Relaxed crystal structures

Al4SiO8 (C2/m), relaxed in HSE06:
{"group": "C2/m", "cell": {"a": 11.779, "b": 2.849, "c": 9.02, "beta": 125.49}, "sites": [["Al", "4i", 0.2417, 0, 0.6402], ["Al", "4i", 0.4618, 0, 0.281], ["Si", "2a", 0, 0, 0], ["O", "4i", 0.1112, 0, 0.6972], ["O", "4i", 0.1578, 0, 0.2113], ["O", "4i", 0.3555, 0, 0.5387], ["O", "4i", 0.4435, 0, 0.0734]]}
